Relaxed point defects in In2ZnSnN4 (Pmn21)

Each is one defect in a periodic cell, named by the atoms that it adds and removes. Nearby atoms may have rearranged, and its site needn't be the most stable one. Unless it was free, the lattice is the bulk crystal's, which may come from another functional.

One N vacancy (In16N31Sn8Zn8, charge +1), loosely relaxed in r2SCAN+rVV10:
63
Lattice="6.894 5.9829 -5.5825 6.894 -5.9829 -5.5825 -6.894 5.9829 -5.5825" pbc="T T T"
N 6.896 5.039 -14.681
Sn 3.443 6.944 -13.95
In 5.167 4.003 -13.944
In 8.626 4.003 -13.946
N 3.484 0.932 -11.879
N 6.896 0.95 -11.916
N 10.309 0.932 -11.879
N 3.499 6.924 -11.876
N 1.733 4.05 -11.793
N 5.204 4.095 -11.776
N 8.59 4.095 -11.778
N 1.741 10.024 -11.794
In 1.75 1.986 -11.187
In 5.197 2.01 -11.16
In 8.596 2.011 -11.16
Sn 0.002 5.013 -11.161
Zn 3.451 4.996 -11.162
In 1.74 7.963 -11.164
Sn 6.897 5.142 -11.146
N 3.448 -0.946 -9.121
N 6.896 -0.929 -9.09
N 10.344 -0.946 -9.121
N 0.002 5.048 -9.092
N 3.44 5.037 -9.119
N 6.896 5.055 -9.075
N -1.723 1.94 -8.992
N 1.727 1.94 -8.991
N 5.169 1.94 -8.994
N 8.622 1.939 -8.994
N -1.72 7.929 -8.998
N 1.724 7.928 -8.998
Zn 0.001 1.004 -8.709
In 5.173 -1.983 -8.382
In 8.62 -1.983 -8.381
Sn 3.454 0.961 -8.368
Zn 6.895 0.989 -8.369
In -1.72 4.01 -8.368
In 1.724 4.01 -8.368
In 5.166 4.005 -8.38
In 8.627 4.005 -8.38
Sn -3.435 6.948 -8.372
Sn 3.439 6.949 -8.371
Zn 0.002 6.972 -8.379
N 6.896 -5.04 -6.281
N 3.4 0.941 -6.294
N 6.896 0.949 -6.322
N 5.166 -1.933 -6.212
N -1.696 4.003 -6.196
N 1.702 4.003 -6.197
N 5.159 4.04 -6.212
In 5.148 -3.996 -5.606
Zn 3.448 -0.987 -5.58
In -1.652 1.942 -5.563
In 1.657 1.943 -5.564
In 5.157 1.98 -5.581
Zn -3.436 4.982 -5.578
Sn 0.003 5.026 -5.57
Zn 3.44 4.982 -5.578
Sn 6.896 4.985 -5.599
N 3.458 -0.947 -3.537
N -1.71 1.924 -3.401
N 1.715 1.925 -3.402
Zn 0.003 0.979 -2.739

One N vacancy (In16N31Sn8Zn8, charge -1), loosely relaxed in r2SCAN+rVV10:
63
Lattice="6.894 5.9829 -5.5825 6.894 -5.9829 -5.5825 -6.894 5.9829 -5.5825" pbc="T T T"
N 6.894 5.029 -14.684
In 5.154 4.017 -13.951
In 8.633 4.017 -13.951
Sn 3.467 6.971 -13.952
N 3.448 0.929 -11.893
N 10.338 0.927 -11.894
N 6.894 0.95 -11.903
N 3.453 6.908 -11.886
N 1.725 4.042 -11.842
N 5.164 4.041 -11.784
N 8.621 4.041 -11.784
N 1.73 10.03 -11.8
In 1.721 1.996 -11.186
Zn 3.415 4.978 -11.175
Sn 6.893 5.006 -11.157
In 1.713 7.957 -11.203
In 5.158 1.978 -11.146
In 8.63 1.977 -11.146
Sn -0.007 5.005 -11.104
N 3.434 -0.926 -9.129
N 6.893 -0.93 -9.12
N 10.352 -0.927 -9.126
N 3.343 5.005 -9.113
N 6.893 5.029 -9.085
N 5.165 1.94 -8.988
N 8.622 1.94 -8.988
N -1.706 1.951 -9.017
N 1.706 1.952 -9.015
N -1.71 7.917 -9.018
N 1.71 7.917 -9.02
In 5.167 -1.984 -8.407
In 8.618 -1.982 -8.404
Zn 0.001 0.978 -8.391
Sn 3.426 0.987 -8.369
Zn 6.893 0.975 -8.388
In -1.533 4.031 -8.37
In 1.537 4.03 -8.362
In 5.122 4.006 -8.38
In 8.664 4.007 -8.381
Sn -3.434 6.932 -8.374
Sn 3.433 6.931 -8.375
Zn 0.001 7.197 -8.289
N 6.894 0.939 -6.36
N 6.894 -5.047 -6.331
N 5.162 -1.945 -6.265
N 0.001 0.927 -6.344
N 3.442 0.924 -6.302
N -1.744 4.039 -6.187
N 1.747 4.036 -6.18
N 5.165 4.047 -6.216
In 5.172 -3.989 -5.605
Zn 3.476 -1.005 -5.593
In -1.717 1.971 -5.59
In 1.718 1.969 -5.587
In 5.181 1.974 -5.619
Zn -3.451 4.996 -5.586
Sn 0.002 4.995 -5.599
Zn 3.452 4.996 -5.583
Sn 6.895 5.007 -5.591
N 3.55 -0.977 -3.531
N -1.732 1.909 -3.425
N 1.731 1.91 -3.421
Zn -0.001 0.978 -2.788

One Zn vacancy (In16N32Sn8Zn7, charge -2), relaxed in r2SCAN+rVV10:
63
Lattice="6.894 5.9829 -5.5825 6.894 -5.9829 -5.5825 -6.894 5.9829 -5.5825" pbc="T T T"
N 6.895 4.877 -14.737
In 5.177 4.025 -13.95
In 8.614 4.026 -13.95
N 3.444 0.932 -11.889
N 6.898 0.94 -11.914
N 10.351 0.931 -11.889
N 3.429 6.914 -11.883
N 1.719 4.041 -11.797
N 5.168 4.035 -11.778
N 8.627 4.035 -11.778
N 1.742 10.023 -11.818
In 5.17 1.973 -11.162
In 8.625 1.973 -11.162
Sn 0.004 5.012 -11.157
Zn 3.443 4.995 -11.165
Sn 6.898 5.034 -11.164
Sn 0.003 10.982 -11.158
In 1.709 1.966 -11.123
In 1.726 7.977 -11.146
N 3.462 -0.944 -9.12
N 6.897 -0.943 -9.092
N 10.33 -0.944 -9.12
N 6.897 5.024 -9.08
N 0.003 5.06 -9.089
N 3.461 5.059 -9.127
N 5.22 1.914 -9
N 8.574 1.914 -9
N -1.88 2.03 -9.036
N 1.889 2.034 -9.036
N -1.737 7.916 -8.983
N 1.742 7.916 -8.983
In 5.17 -1.99 -8.375
In 8.623 -1.991 -8.376
Sn 3.462 0.979 -8.374
Zn 6.897 0.975 -8.359
Sn 10.332 0.978 -8.375
In -1.729 4.001 -8.374
In 1.736 4.004 -8.373
In 5.163 3.982 -8.394
In 8.63 3.981 -8.394
Zn 0.002 6.983 -8.376
Sn 3.468 6.958 -8.369
N 6.898 -5.052 -6.347
N 3.472 0.93 -6.3
N 6.897 0.948 -6.31
N 5.182 -1.943 -6.214
N 0.004 0.939 -6.25
N 5.158 4.041 -6.236
N -1.724 4.053 -6.201
N 1.731 4.054 -6.201
Zn 3.458 -0.988 -5.582
In -1.701 1.962 -5.626
In 1.708 1.962 -5.627
In 5.174 1.994 -5.563
Zn -3.448 4.997 -5.582
Sn 0.003 5.01 -5.578
Zn 3.455 4.997 -5.582
In 5.192 -4.018 -5.541
N 3.44 -0.925 -3.544
N -1.716 1.944 -3.43
N 1.722 1.943 -3.431
Zn 0.003 0.977 -2.809
Sn 3.432 0.974 -2.787

One Zn vacancy (In16N32Sn8Zn7, charge -1, atomic moments summing to 0.7 μB), relaxed in r2SCAN+rVV10:
63
Lattice="6.894 5.9829 -5.5825 6.894 -5.9829 -5.5825 -6.894 5.9829 -5.5825" pbc="T T T"
N 6.897 4.919 -14.724
In 5.189 4.022 -13.95
In 8.604 4.021 -13.95
N 3.449 0.928 -11.885
N 6.897 0.935 -11.913
N 10.346 0.927 -11.886
N 3.432 6.912 -11.872
N 1.722 4.04 -11.794
N 5.168 4.037 -11.779
N 8.627 4.037 -11.778
N 1.742 10.024 -11.817
In 1.711 1.963 -11.161
In 5.175 1.978 -11.173
In 8.621 1.977 -11.174
Sn 0.003 5.014 -11.161
Zn 3.446 4.99 -11.164
Sn 6.898 5.042 -11.177
In 1.724 7.979 -11.143
Sn 0.004 10.974 -11.149
N 3.46 -0.956 -9.118
N 10.333 -0.955 -9.119
N 6.896 -0.941 -9.084
N -1.933 2.061 -9.061
N 1.94 2.062 -9.062
N 6.897 5.028 -9.091
N 0.002 5.06 -9.09
N 3.462 5.051 -9.126
N 5.21 1.919 -9.004
N 8.583 1.919 -9.004
N -1.733 7.915 -8.982
N 1.738 7.914 -8.982
In 5.171 -2.001 -8.376
In 8.622 -2 -8.376
Sn 3.481 0.945 -8.352
Sn 10.313 0.946 -8.352
Zn 6.897 0.97 -8.358
In -1.728 4.031 -8.357
In 1.733 4.033 -8.356
In 5.172 3.99 -8.389
In 8.622 3.99 -8.39
Zn 0.002 6.985 -8.375
Sn 3.463 6.957 -8.37
N 6.897 -5.056 -6.344
N 0.004 0.947 -6.287
N 3.469 0.93 -6.289
N 6.898 0.949 -6.317
N 5.179 -1.943 -6.212
N 5.159 4.041 -6.234
N -1.724 4.05 -6.195
N 1.731 4.05 -6.194
In 5.19 -4.02 -5.577
Zn 3.455 -0.993 -5.58
In -1.696 1.962 -5.616
In 1.703 1.962 -5.615
In 5.178 1.996 -5.56
Zn -3.449 4.992 -5.581
Sn 0.003 5.009 -5.57
Zn 3.457 4.992 -5.581
N 3.437 -0.931 -3.543
N -1.715 1.934 -3.424
N 1.72 1.934 -3.423
Zn 0.003 0.971 -2.811
Sn 3.437 0.974 -2.787

One Sn vacancy (In16N32Sn7Zn8, charge -4), loosely relaxed in r2SCAN+rVV10:
63
Lattice="6.894 5.9829 -5.5825 6.894 -5.9829 -5.5825 -6.894 5.9829 -5.5825" pbc="T T T"
N 6.895 5.034 -14.663
In 5.133 4.004 -13.97
In 8.656 4.004 -13.971
Sn 3.47 6.956 -13.951
N 3.457 0.884 -11.891
N 10.332 0.884 -11.891
N 3.48 6.92 -11.888
N 6.894 1.101 -11.841
N 1.899 3.972 -11.812
N 5.197 4.074 -11.813
N 8.594 4.073 -11.814
N 1.736 10.002 -11.747
In 1.706 2.014 -11.222
In 5.126 2.019 -11.165
In 8.662 2.018 -11.165
Zn 3.437 4.983 -11.202
Sn 6.896 5.021 -11.159
In 1.649 7.835 -11.208
Sn 0.001 10.958 -11.151
N 6.895 -0.93 -9.325
N 3.469 -0.931 -9.119
N 10.321 -0.931 -9.12
N 6.895 5.026 -9.083
N 3.494 5.058 -9.144
N -1.702 1.913 -9.036
N 1.703 1.913 -9.036
N 5.119 1.964 -9.02
N 8.67 1.963 -9.02
N -1.742 7.931 -9.022
N 1.743 7.931 -9.022
In -1.735 4.006 -8.493
In 1.737 4.006 -8.492
Zn 6.895 0.939 -8.447
Zn 0 0.989 -8.369
Sn 3.425 0.974 -8.368
Sn 3.461 6.963 -8.369
In 5.261 -1.903 -8.298
In 8.529 -1.903 -8.299
In 5.165 3.991 -8.323
In 8.625 3.991 -8.322
N 0.001 5.1 -8.275
Zn 0.001 7.061 -8.339
N 6.894 1.019 -6.499
N 6.895 -5.09 -6.335
N 3.416 0.936 -6.305
N 0.001 0.958 -6.315
N -1.815 3.998 -6.256
N 1.817 3.997 -6.256
N 5.003 -2.01 -6.227
N 5.16 4.019 -6.165
Sn 0.001 5.019 -5.942
In 5.188 -3.969 -5.641
Zn 3.46 -1.002 -5.62
In 5.246 1.852 -5.625
In -1.728 2.012 -5.56
In 1.73 2.011 -5.561
Zn -3.434 4.965 -5.57
Zn 3.437 4.964 -5.57
N 3.401 -0.925 -3.561
N -1.708 1.954 -3.404
N 1.708 1.953 -3.405
Zn 0.001 0.983 -2.792
Sn 3.432 0.98 -2.786

One Sn vacancy (In16N32Sn7Zn8, charge -3, atomic moments summing to 0.7 μB), loosely relaxed in r2SCAN+rVV10:
63
Lattice="6.894 5.9829 -5.5825 6.894 -5.9829 -5.5825 -6.894 5.9829 -5.5825" pbc="T T T"
N 6.895 5.031 -14.659
In 5.138 4.001 -13.955
In 8.652 4.002 -13.955
Sn 3.479 6.946 -13.958
N 3.434 0.896 -11.879
N 10.354 0.893 -11.88
N 3.485 6.913 -11.894
N 6.894 1.096 -11.832
N 1.881 4.011 -11.836
N 5.19 4.062 -11.8
N 8.599 4.062 -11.799
N 1.713 9.984 -11.76
In 1.693 2.045 -11.223
In 5.127 2.007 -11.152
In 8.662 2.007 -11.154
Zn 3.44 4.985 -11.198
Sn 6.894 5.014 -11.16
In 1.712 7.857 -11.178
Sn 0.001 10.98 -11.143
N 6.894 -0.945 -9.328
N 3.457 -0.938 -9.128
N 10.333 -0.939 -9.128
N 6.895 5.03 -9.085
N 3.487 5.058 -9.143
N -1.704 1.92 -9.041
N 1.705 1.92 -9.041
N 5.135 1.951 -8.993
N 8.655 1.951 -8.994
N -1.738 7.924 -9.013
N 1.74 7.926 -9.014
Zn 6.895 0.908 -8.486
In -1.736 4.004 -8.477
In 1.739 4.003 -8.475
Zn 0 0.991 -8.374
Sn 3.417 0.964 -8.376
Sn 3.466 6.96 -8.361
In 5.246 -1.92 -8.331
In 8.543 -1.92 -8.334
In 5.163 3.999 -8.342
In 8.627 3.999 -8.343
N 0.002 5.098 -8.276
Zn 0.002 7.057 -8.326
N 6.896 1.081 -6.519
N 6.894 -5.078 -6.337
N 5.017 -1.973 -6.251
N 0.001 0.948 -6.322
N 3.411 0.929 -6.311
N -1.82 3.999 -6.245
N 1.822 3.997 -6.244
N 5.184 3.999 -6.177
Sn 0.001 5.016 -5.945
In 5.2 -3.938 -5.642
Zn 3.456 -1 -5.616
In 5.184 1.871 -5.595
In -1.72 2.005 -5.564
In 1.721 2.004 -5.564
Zn -3.448 4.961 -5.576
Zn 3.45 4.96 -5.576
N 3.409 -0.924 -3.56
N -1.709 1.946 -3.409
N 1.709 1.946 -3.408
Zn 0 0.983 -2.796
Sn 3.429 0.978 -2.778

One In vacancy (In15N32Sn8Zn8, charge -3), loosely relaxed in r2SCAN+rVV10:
63
Lattice="6.894 5.9829 -5.5825 6.894 -5.9829 -5.5825 -6.894 5.9829 -5.5825" pbc="T T T"
N 6.89 5.037 -14.699
In 5.161 3.998 -13.979
In 8.618 4.008 -13.975
N 3.466 0.854 -11.913
N 6.886 0.978 -11.89
N 10.361 0.974 -11.861
N 3.46 6.958 -11.895
N 5.171 4.044 -11.811
N 8.622 4.047 -11.807
N 1.763 4.152 -11.795
N 1.729 9.991 -11.778
In 5.062 1.97 -11.207
In 8.618 1.989 -11.166
Zn 3.439 5.001 -11.191
Sn 6.886 4.987 -11.151
In 1.71 7.94 -11.16
N 3.452 -0.959 -9.138
N 10.324 -0.953 -9.121
N 6.909 -0.942 -9.09
N 6.899 5.012 -9.092
N -0.013 5.076 -9.119
N 3.485 5.071 -9.131
N -1.735 1.941 -9.008
N 5.172 1.94 -9.029
N 8.612 1.932 -9.001
N -1.743 7.916 -8.988
N 1.723 7.91 -8.986
N 1.683 1.941 -8.474
In 1.734 4.01 -8.476
In 5.175 -1.969 -8.368
Zn -0.027 0.968 -8.38
Sn 3.436 0.972 -8.406
Zn 6.884 0.979 -8.375
Sn 10.338 0.958 -8.378
In -1.722 4.014 -8.38
In 8.631 3.992 -8.357
Zn -0.029 6.971 -8.352
In 8.616 -2.063 -8.307
In 5.169 3.991 -8.348
Sn 3.465 6.964 -8.341
N 6.878 -5.07 -6.426
N -0.054 0.895 -6.305
N 3.516 0.874 -6.314
N 6.876 0.967 -6.334
N 1.741 4.131 -6.254
N 5.18 -1.943 -6.207
N -1.683 4.032 -6.213
N 5.176 4.031 -6.188
In 1.737 1.996 -5.822
In 5.296 -4.016 -5.602
Zn 3.467 -0.996 -5.573
Sn 6.936 -0.983 -5.618
In -1.712 1.988 -5.573
In 5.163 1.973 -5.559
Zn -3.449 5.017 -5.61
Sn 0.023 5.036 -5.578
Zn 3.455 5.01 -5.585
Sn 6.929 5.081 -5.616
N 1.722 1.934 -3.583
N 3.438 -0.955 -3.544
N -1.729 1.956 -3.421
Zn 0.044 0.998 -2.81
Sn 3.382 0.977 -2.752

One In vacancy (In15N32Sn8Zn8, charge -2, atomic moments summing to 0.7 μB), loosely relaxed in r2SCAN+rVV10:
63
Lattice="6.894 5.9829 -5.5825 6.894 -5.9829 -5.5825 -6.894 5.9829 -5.5825" pbc="T T T"
N 6.893 5.037 -14.692
In 5.157 4.006 -13.971
In 8.622 4.008 -13.961
N 6.862 0.981 -11.894
N 10.378 0.972 -11.861
N 3.462 6.955 -11.894
N 5.166 4.049 -11.805
N 8.62 4.048 -11.796
N 1.763 4.124 -11.794
N 1.737 9.986 -11.781
In 5.065 1.996 -11.189
In 8.616 1.987 -11.17
Sn 0.052 5.001 -11.201
Zn 3.43 5.001 -11.191
In 1.714 7.931 -11.156
Sn 0.042 11.017 -11.179
Sn 6.885 4.994 -11.146
N 3.452 -0.956 -9.132
N 6.905 -0.936 -9.092
N 10.327 -0.95 -9.124
N 6.899 5.017 -9.084
N -0.01 5.078 -9.12
N 3.483 5.07 -9.133
N -1.729 1.939 -9.007
N 5.168 1.939 -9.024
N 8.613 1.929 -9.008
N -1.745 7.919 -8.978
N 1.724 7.914 -8.981
N 1.685 1.937 -8.488
In 1.735 4.009 -8.48
In 5.178 -1.965 -8.366
Zn -0.024 0.968 -8.373
Sn 3.438 0.97 -8.389
Zn 6.886 0.982 -8.374
Sn 10.338 0.959 -8.376
In -1.713 4.012 -8.385
In 5.164 3.992 -8.354
In 8.629 3.983 -8.363
Zn -0.024 6.97 -8.357
In 8.615 -2.042 -8.312
Sn 3.464 6.962 -8.348
N -3.409 6.802 -6.362
N -0.058 0.902 -6.3
N 3.515 0.882 -6.297
N 6.878 0.968 -6.333
N 1.739 4.137 -6.257
N 5.185 -1.939 -6.205
N -1.693 4.047 -6.214
N 5.177 4.045 -6.188
In 1.732 2.004 -5.83
In 5.288 -3.993 -5.587
Zn 3.468 -0.996 -5.574
In -1.718 1.992 -5.57
In 5.171 1.975 -5.559
Zn -3.451 4.985 -5.594
Sn 0.022 5.037 -5.575
Zn 3.451 5.012 -5.582
N 1.709 1.945 -3.583
N 3.44 -0.959 -3.539
N -1.721 1.955 -3.411
Zn 0.047 1.003 -2.84
Sn 3.373 0.981 -2.815
N -0.032 0.882 -0.866

One interstitial N atom (In16N33Sn8Zn8, charge +1, atomic moments summing to 1.5 μB), loosely relaxed in r2SCAN+rVV10:
65
Lattice="6.894 5.9829 -5.5825 6.894 -5.9829 -5.5825 -6.894 5.9829 -5.5825" pbc="T T T"
N 6.901 5.032 -14.653
In 5.186 3.994 -13.905
In 8.63 3.991 -13.939
Sn 3.454 6.937 -13.925
N 1.299 4.17 -12.106
N 3.522 0.844 -11.879
N 6.909 0.967 -11.913
N 3.462 6.911 -11.854
N 10.361 0.954 -11.837
N 5.269 4.036 -11.751
N 8.643 4.024 -11.778
N 1.729 10.007 -11.749
N 2.295 3.751 -11.4
In 5.185 1.978 -11.143
In 8.627 1.978 -11.128
Sn 6.967 5.008 -11.111
In 1.727 7.941 -11.132
Sn -0.008 10.963 -11.132
In 1.792 1.65 -11.003
Zn 3.754 5.12 -11.03
N 3.453 -0.953 -9.107
N 6.854 -0.901 -9.148
N 10.377 -0.949 -9.111
N 0.001 5.038 -9.08
N -1.707 1.91 -8.969
N 5.175 1.941 -8.982
N 8.626 1.925 -8.961
N 6.93 5.045 -9.049
N 3.496 5.067 -9.045
N -1.714 7.92 -8.964
N 1.739 7.909 -8.974
N 1.735 1.886 -8.89
In 8.601 -1.987 -8.671
In 5.178 -1.99 -8.378
Zn 6.897 0.992 -8.371
In 1.76 3.993 -8.402
Sn -3.433 6.933 -8.36
Zn 0.018 6.985 -8.351
Zn -0.013 0.948 -8.318
Sn 3.497 0.937 -8.307
In -1.73 3.964 -8.349
In 5.207 3.993 -8.346
In 8.642 3.986 -8.327
Sn 3.467 6.975 -8.312
N 6.916 -5.056 -6.297
N 0 0.921 -6.295
N 3.47 0.919 -6.251
N 6.846 1.024 -6.319
N 5.076 -1.952 -6.209
N -1.717 4.008 -6.204
N 1.725 4.052 -6.203
N 5.155 4.074 -6.194
In 1.722 1.967 -5.623
Zn -3.415 4.924 -5.559
Sn -0.022 5.036 -5.629
Zn 3.454 5.025 -5.59
In 5.201 -4.002 -5.547
Zn 3.398 -1.003 -5.546
Sn 6.62 -0.823 -5.519
In -1.695 1.974 -5.544
In 5.132 2.056 -5.535
N 3.461 -0.963 -3.517
N -1.694 1.929 -3.38
N 1.739 1.906 -3.435
Zn 0.028 0.984 -2.762

One interstitial N atom (In16N33Sn8Zn8, charge +3), loosely relaxed in r2SCAN+rVV10:
65
Lattice="6.894 5.9829 -5.5825 6.894 -5.9829 -5.5825 -6.894 5.9829 -5.5825" pbc="T T T"
N 6.782 4.864 -14.541
In 5.024 3.894 -13.901
In 8.598 3.957 -13.91
N 6.941 0.94 -11.974
N 1.732 4.272 -11.966
N 10.399 0.939 -11.889
N 3.405 6.959 -11.858
N 8.614 4.019 -11.771
N 1.673 10.092 -11.776
In 2.064 2.254 -11.721
N 5.109 4.013 -11.747
In 5.242 1.942 -11.17
In 8.629 1.957 -11.159
Sn 6.872 4.946 -11.172
Zn 3.448 5.067 -11.159
In 1.68 7.984 -11.154
Sn -0.033 10.906 -10.988
N 0.388 1.185 -10.841
N 0.817 1.385 -9.606
N 1.959 2.089 -9.465
N 6.799 -0.893 -9.165
N 10.331 -0.925 -9.162
N 3.377 -0.941 -9.14
N -0.032 5.015 -9.127
N 3.44 5.049 -9.131
N 6.883 5.051 -9.097
N -1.711 7.884 -9.081
N 8.533 1.941 -9.003
N 5.16 1.961 -9.01
N 1.733 7.906 -9.004
N -1.869 1.915 -8.922
In 8.552 -1.872 -8.546
In 5.132 -1.977 -8.404
Sn 3.522 0.933 -8.376
Zn 6.861 0.993 -8.382
In -1.755 3.98 -8.367
In 5.158 4.023 -8.393
In 8.587 3.992 -8.367
In 1.715 4.111 -8.369
Zn 0.005 6.969 -8.421
Sn 3.453 6.961 -8.374
Sn 10.21 0.953 -8.33
Zn -0.408 0.738 -8.176
N 6.862 0.976 -6.353
N -3.318 6.854 -6.433
N 3.426 0.942 -6.325
N 5.181 -1.953 -6.243
N -0.039 0.918 -6.248
N 1.708 4.031 -6.221
N -1.771 4.058 -6.22
N 5.164 4.125 -6.231
Zn 3.429 -1.017 -5.626
Sn 6.873 -0.934 -5.613
In -1.777 2.018 -5.6
In 1.705 1.977 -5.599
In 5.163 2.026 -5.637
Zn -3.481 5.011 -5.597
Sn -0.047 5.024 -5.639
Zn 3.439 5.017 -5.597
In 5.083 -3.927 -5.463
N 3.419 -1.029 -3.606
N -1.719 1.944 -3.412
N 1.743 1.945 -3.338
Zn -0.003 1.009 -3.198
Sn 3.52 0.869 -2.917

One interstitial N atom (In16N33Sn8Zn8, charge -1), relaxed in r2SCAN+rVV10:
65
Lattice="6.894 5.9829 -5.5825 6.894 -5.9829 -5.5825 -6.894 5.9829 -5.5825" pbc="T T T"
N 6.875 5.039 -14.66
In 5.132 3.927 -14.089
In 8.556 3.938 -13.948
Sn 3.474 6.94 -13.936
N 6.852 0.952 -11.947
N 10.299 0.963 -11.894
N 5.157 4.036 -11.902
N 3.471 6.911 -11.87
N 1.737 4.012 -11.789
N 8.587 4.029 -11.796
N 1.68 10.013 -11.822
In 5.092 1.969 -11.263
In 1.713 1.95 -11.221
In 8.568 1.974 -11.158
Zn 3.467 4.969 -11.18
Sn 6.854 5.012 -11.219
In 1.745 7.962 -11.154
Sn 0.018 4.962 -11.107
Sn -0.008 11.019 -11.14
N 4.526 2.09 -9.254
N 3.364 -1.035 -9.171
N 6.916 5.147 -9.165
N -1.747 7.873 -9.207
N 6.879 -0.945 -9.136
N 10.3 -0.941 -9.107
N 1.509 1.919 -9.064
N 3.447 5.084 -9.136
N -1.749 1.936 -9.037
N 8.69 1.928 -9.013
N -0.001 4.996 -9.047
N 1.669 7.892 -9
In 8.597 -1.981 -8.369
In 5.139 -1.932 -8.377
Sn 3.167 0.869 -8.424
Zn -0.111 0.973 -8.377
In -1.758 3.981 -8.386
In 1.77 3.956 -8.41
In 8.553 3.983 -8.409
Zn -0.069 6.948 -8.442
Sn 3.408 6.982 -8.372
Zn 7.094 0.89 -8.309
N 5.657 2.158 -8.268
In 5.205 4.204 -8.29
N 6.866 -5.038 -6.369
N 3.359 0.883 -6.368
N -3.498 6.869 -6.43
N 7.02 0.842 -6.26
N -0.029 0.956 -6.349
N 5.169 -1.933 -6.214
N -1.75 4.038 -6.221
N 1.712 4.054 -6.239
N 5.114 4.165 -6.101
In 5.201 1.974 -5.956
In 5.151 -4.005 -5.611
Zn 3.423 -1.006 -5.602
In -1.723 1.989 -5.559
In 1.698 1.992 -5.608
Zn -3.482 4.985 -5.637
Sn -0.023 5.016 -5.624
Zn 3.389 5.041 -5.556
N 3.413 -0.99 -3.574
N 1.707 1.965 -3.458
N -1.751 1.975 -3.399
Sn 3.437 0.952 -2.912
Zn -0.003 1.041 -2.823

One interstitial N atom (In16N33Sn8Zn8, charge -3), relaxed in r2SCAN+rVV10:
65
Lattice="6.894 5.9829 -5.5825 6.894 -5.9829 -5.5825 -6.894 5.9829 -5.5825" pbc="T T T"
N 6.895 5.085 -14.708
In 5.135 4.106 -13.965
In 8.655 4.106 -13.965
N 3.397 0.958 -11.878
N 10.393 0.958 -11.878
N 1.817 4.074 -11.907
N 6.896 1.029 -11.831
N 5.177 4.07 -11.797
N 8.614 4.071 -11.797
N 3.389 6.9 -11.809
N 1.734 9.975 -11.781
In 5.124 2.006 -11.154
In 8.666 2.006 -11.154
Zn 3.436 4.978 -11.154
Sn 6.895 5.029 -11.163
In 1.625 2.022 -11.056
Sn 0.001 4.862 -11.062
In 1.662 7.914 -11.098
N 0.001 3.054 -9.99
N 3.52 -0.973 -9.18
N 6.895 -0.968 -9.159
N 10.27 -0.974 -9.18
N 3.414 5.015 -9.104
N 6.895 4.986 -9.102
N 5.246 1.93 -8.996
N 8.544 1.931 -8.996
N 0.001 5.45 -8.989
N -1.773 8.028 -8.944
N 1.775 8.028 -8.944
N -1.935 1.806 -8.848
N 1.936 1.806 -8.846
Zn 0.001 1.1 -8.462
In -1.575 3.962 -8.509
In 1.577 3.963 -8.509
In 5.197 -2.059 -8.423
In 8.593 -2.058 -8.422
Zn 6.895 0.924 -8.355
In 5.138 3.98 -8.364
In 8.652 3.98 -8.364
Sn -3.451 6.945 -8.367
Sn 3.453 6.944 -8.367
Sn 3.608 0.887 -8.299
Sn 10.181 0.886 -8.299
Zn 0.001 7.211 -8.27
N 0.001 0.944 -6.366
N 5.08 -1.91 -6.325
N 6.895 0.851 -6.32
N -1.706 4.059 -6.29
N 1.709 4.058 -6.291
N 3.508 0.917 -6.226
N 5.163 3.992 -6.198
In -1.742 1.991 -5.684
In 1.744 1.991 -5.685
Zn 3.462 -1.005 -5.571
Zn -3.43 5.001 -5.632
Sn 0.002 5.042 -5.649
Zn 3.432 5.001 -5.633
Sn 6.896 4.99 -5.616
In 5.271 -3.961 -5.474
In 5.234 1.931 -5.515
N 3.482 -0.967 -3.521
N -1.714 1.874 -3.506
N 1.715 1.875 -3.506
Zn 0.001 0.941 -2.842
N 0.001 0.859 -0.843

One interstitial N atom (In16N33Sn8Zn8, charge +2, atomic moments summing to 0.7 μB), loosely relaxed in r2SCAN+rVV10:
65
Lattice="6.894 5.9829 -5.5825 6.894 -5.9829 -5.5825 -6.894 5.9829 -5.5825" pbc="T T T"
N 6.902 5.035 -14.662
In 5.191 3.994 -13.912
In 8.63 3.993 -13.944
Sn 3.451 6.943 -13.929
N 1.406 4.199 -12.061
N 3.512 0.876 -11.883
N 6.902 0.977 -11.909
N 3.469 6.927 -11.856
N 10.356 0.948 -11.844
N 8.644 4.019 -11.782
N 5.252 4.05 -11.754
N 1.725 10.017 -11.757
N 2.281 3.783 -11.341
In 5.188 1.991 -11.136
In 8.627 1.976 -11.126
Sn 6.976 5.008 -11.118
In 1.735 7.956 -11.129
In 1.767 1.521 -10.968
Zn 3.844 5.196 -11.007
N 3.453 -0.949 -9.112
N 6.867 -0.908 -9.137
N 10.386 -0.943 -9.113
N -0.008 5.037 -9.055
N 6.92 5.043 -9.059
N 3.48 5.066 -9.069
N -1.709 1.912 -8.97
N 5.18 1.937 -8.979
N 8.623 1.925 -8.959
N -1.714 7.92 -8.969
N 1.733 7.913 -8.976
N 1.738 1.891 -8.901
In 8.623 -1.997 -8.751
In 5.179 -1.993 -8.389
Zn 6.901 0.99 -8.374
In 1.752 3.993 -8.386
In 5.201 3.987 -8.358
Sn -3.433 6.934 -8.371
Zn -0.028 0.945 -8.321
Sn 3.508 0.935 -8.304
In -1.744 3.955 -8.335
In 8.635 3.988 -8.336
Zn 0.019 6.997 -8.342
Sn 3.457 6.98 -8.316
N 6.896 -5.073 -6.307
N 0 0.921 -6.305
N 3.475 0.906 -6.251
N 6.866 1.005 -6.319
N 5.102 -1.969 -6.217
N -1.723 4.022 -6.194
N 1.722 4.048 -6.19
N 5.14 4.058 -6.209
In 1.724 1.953 -5.63
Zn -3.417 4.924 -5.561
Sn -0.026 5.048 -5.626
Zn 3.456 5.026 -5.598
Sn 6.863 4.957 -5.558
In 5.191 -4.015 -5.542
Zn 3.396 -1.017 -5.549
Sn 6.563 -0.798 -5.469
In -1.682 1.99 -5.543
In 5.131 2.052 -5.541
N 3.461 -0.963 -3.52
N -1.701 1.927 -3.382
N 1.728 1.899 -3.432
Zn 0.012 0.975 -2.773
